Relaxed crystal structures

WOSe (P3m1), relaxed in r2SCAN+rVV10:
{"group": "P3m1", "cell": {"a": 3.039, "c": 6.138}, "sites": [["W", "1a", 0, 0, 0], ["O", "1b", "1/3", "2/3", 0.1861], ["Se", "1b", "1/3", "2/3", 0.7125]]}

WOSe (P312), relaxed in r2SCAN+rVV10:
{"group": "P312", "cell": {"a": 5.655, "c": 41.792}, "sites": [["W", "1a", 0, 0, 0], ["W", "3j", 0.5, 0.5, 0], ["O", "2h", "1/3", "2/3", 0.0292], ["O", "6l", 0.8333, 0.1667, 0.0292], ["W", "2h", "1/3", "2/3", 0.1186], ["W", "6l", 0.8332, 0.1665, 0.1186], ["O", "2g", 0, 0, 0.0894], ["O", "6l", 0.5002, 0.5002, 0.0894], ["O", "2g", 0, 0, 0.1479], ["O", "6l", 0.5009, 0.5009, 0.1478], ["W", "6l", 0.3334, 0, 0.2629], ["Se", "6l", 0.6671, 0, 0.2227], ["Se", "6l", 0.6667, 0, 0.303], ["W", "6l", 0.6667, 0, 0.4209], ["Se", "6l", 0.3333, 0, 0.3808], ["Se", "6l", 0.3333, 0, 0.4611]]}

WOSe (P21/m), relaxed in r2SCAN+rVV10:
{"group": "P2_1/m", "cell": {"a": 5.242, "b": 3.102, "c": 6.3, "beta": 105.18}, "sites": [["W", "2e", 0.7788, 0.25, -0.002], ["Se", "2e", 0.191, 0.25, 0.312], ["O", "2e", 0.3646, 0.25, 0.8564]]}

WOSe (Pmm2), relaxed in r2SCAN+rVV10:
{"group": "Pmm2", "cell": {"a": 6.809, "b": 30.9, "c": 5.629}, "sites": [["W", "1a", 0, 0, 0.027], ["W", "1a", 0, 0, 0.472], ["W", "1c", 0.5, 0, 0.2831], ["W", "1c", 0.5, 0, 0.7366], ["O", "2e", 0.2962, 0, 0.0104], ["O", "2e", 0.2775, 0, 0.5121], ["O", "2g", 0, 0.0503, 0.254], ["O", "2g", 0, 0.0448, 0.7486], ["W", "2h", 0.5, 0.1125, 0.0197], ["W", "2h", 0.5, 0.1136, 0.4729], ["W", "2g", 0, 0.1111, 0.2906], ["W", "2g", 0, 0.1065, 0.7373], ["O", "2h", 0.5, 0.0626, 0.25], ["O", "2h", 0.5, 0.0656, 0.7558], ["O", "2h", 0.5, 0.1608, 0.2477], ["O", "2h", 0.5, 0.1518, 0.7515], ["O", "4i", 0.1983, 0.1138, 0.0121], ["O", "4i", 0.2251, 0.1099, 0.5168], ["Se", "2g", 0, 0.234, -0.0474], ["Se", "2h", 0.5, 0.2358, -0.0481], ["Se", "4i", 0.2484, 0.2343, 0.4532], ["W", "2g", 0, 0.2881, 0.6165], ["W", "2h", 0.5, 0.2881, 0.6157], ["W", "4i", 0.2501, 0.2881, 0.1168], ["Se", "2g", 0, 0.3416, -0.0468], ["Se", "2h", 0.5, 0.3419, -0.0474], ["Se", "4i", 0.2498, 0.3417, 0.4529], ["Se", "2g", 0, 0.4464, 0.6103], ["Se", "2h", 0.5, 0.4464, 0.6103], ["Se", "4i", 0.25, 0.4464, 0.1103], ["W", "1b", 0, 0.5, -0.0533], ["W", "1d", 0.5, 0.5, -0.0533], ["W", "2f", 0.25, 0.5, 0.4467]]}

WO2 (P21/c), relaxed in r2SCAN+rVV10:
{"group": "P2_1/c", "cell": {"a": 5.541, "b": 4.904, "c": 5.657, "beta": 120.64}, "sites": [["W", "4e", 0.2291, 0.9928, 0.0147], ["O", "4e", 0.1147, 0.2194, 0.2371], ["O", "4e", 0.3894, 0.6975, 0.2964]]}

WOSe (P312), relaxed in r2SCAN+rVV10:
{"group": "P312", "cell": {"a": 5.654, "c": 42.807}, "sites": [["W", "1a", 0, 0, 0], ["W", "3j", 0.5, 0.5, 0], ["O", "2h", "1/3", "2/3", 0.0286], ["O", "6l", 0.834, 0.1674, 0.0285], ["W", "6l", 0.3334, 0.0001, 0.141], ["Se", "6l", 0.6663, -0.0005, 0.1018], ["Se", "6l", 0.667, -0.0001, 0.1801], ["W", "2h", "1/3", "2/3", 0.2819], ["W", "6l", 0.8334, 0.1666, 0.2819], ["O", "2g", 0, 0, 0.2533], ["O", "6l", 0.5007, 0.5007, 0.2534], ["O", "2g", 0, 0, 0.3105], ["O", "6l", 0.4993, 0.4993, 0.3105], ["W", "6l", 0.6666, 0, 0.4228], ["Se", "6l", 0.3329, 0, 0.3837], ["Se", "6l", 0.3333, 0, 0.4621]]}

WO2 (P21/m), relaxed in r2SCAN+rVV10:
{"group": "P2_1/m", "cell": {"a": 5.001, "b": 2.922, "c": 4.826, "beta": 89.63}, "sites": [["W", "2e", 0.7873, 0.25, -0.0055], ["O", "2e", 0.1085, 0.25, 0.2731], ["O", "2e", 0.4135, 0.25, 0.8013]]}

WOSe (Imm2), relaxed in r2SCAN+rVV10:
{"group": "Imm2", "cell": {"a": 3.052, "b": 12.385, "c": 15.674}, "sites": [["W", "2a", 0, 0, 0], ["W", "2b", 0, 0.5, 0.6514], ["W", "2a", 0, 0, 0.3033], ["W", "2b", 0, 0.5, 0.9578], ["W", "2a", 0, 0, 0.6414], ["W", "2b", 0, 0.5, 0.3253], ["O", "4d", 0, 0.4034, 0.5507], ["O", "4d", 0, 0.0971, 0.2008], ["O", "4d", 0, 0.4039, 0.8497], ["Se", "4d", 0, 0.1391, 0.5195], ["Se", "4d", 0, 0.3621, 0.2045], ["Se", "4d", 0, 0.1412, 0.888]]}

WOSe (Pnma), relaxed in r2SCAN+rVV10:
{"group": "Pnma", "cell": {"a": 5.26, "b": 12.316, "c": 6.025}, "sites": [["W", "4c", 0.1188, 0.25, 0.3582], ["W", "4c", 0.1417, 0.25, 0.8873], ["O", "8d", 0.2997, 0.1545, 0.1303], ["Se", "8d", 0.296, 0.1079, 0.6101]]}

WOSe (Pbca), relaxed in r2SCAN+rVV10:
{"group": "Pbca", "cell": {"a": 5.203, "b": 12.35, "c": 5.982}, "sites": [["W", "8c", 0.0982, 0.2549, 0.3754], ["O", "8c", 0.2632, 0.1634, 0.1295], ["Se", "8c", 0.2626, 0.0984, 0.6066]]}

W3O4Se2 (P63/m), relaxed in r2SCAN+rVV10:
{"group": "P6_3/m", "cell": {"a": 5.096, "c": 12.316}, "sites": [["W", "6h", 0.6823, 0.6668, 0.25], ["Se", "4f", "1/3", "2/3", 0.1044], ["O", "4f", "1/3", "2/3", 0.6537], ["O", "4e", 0, 0, 0.1533]]}
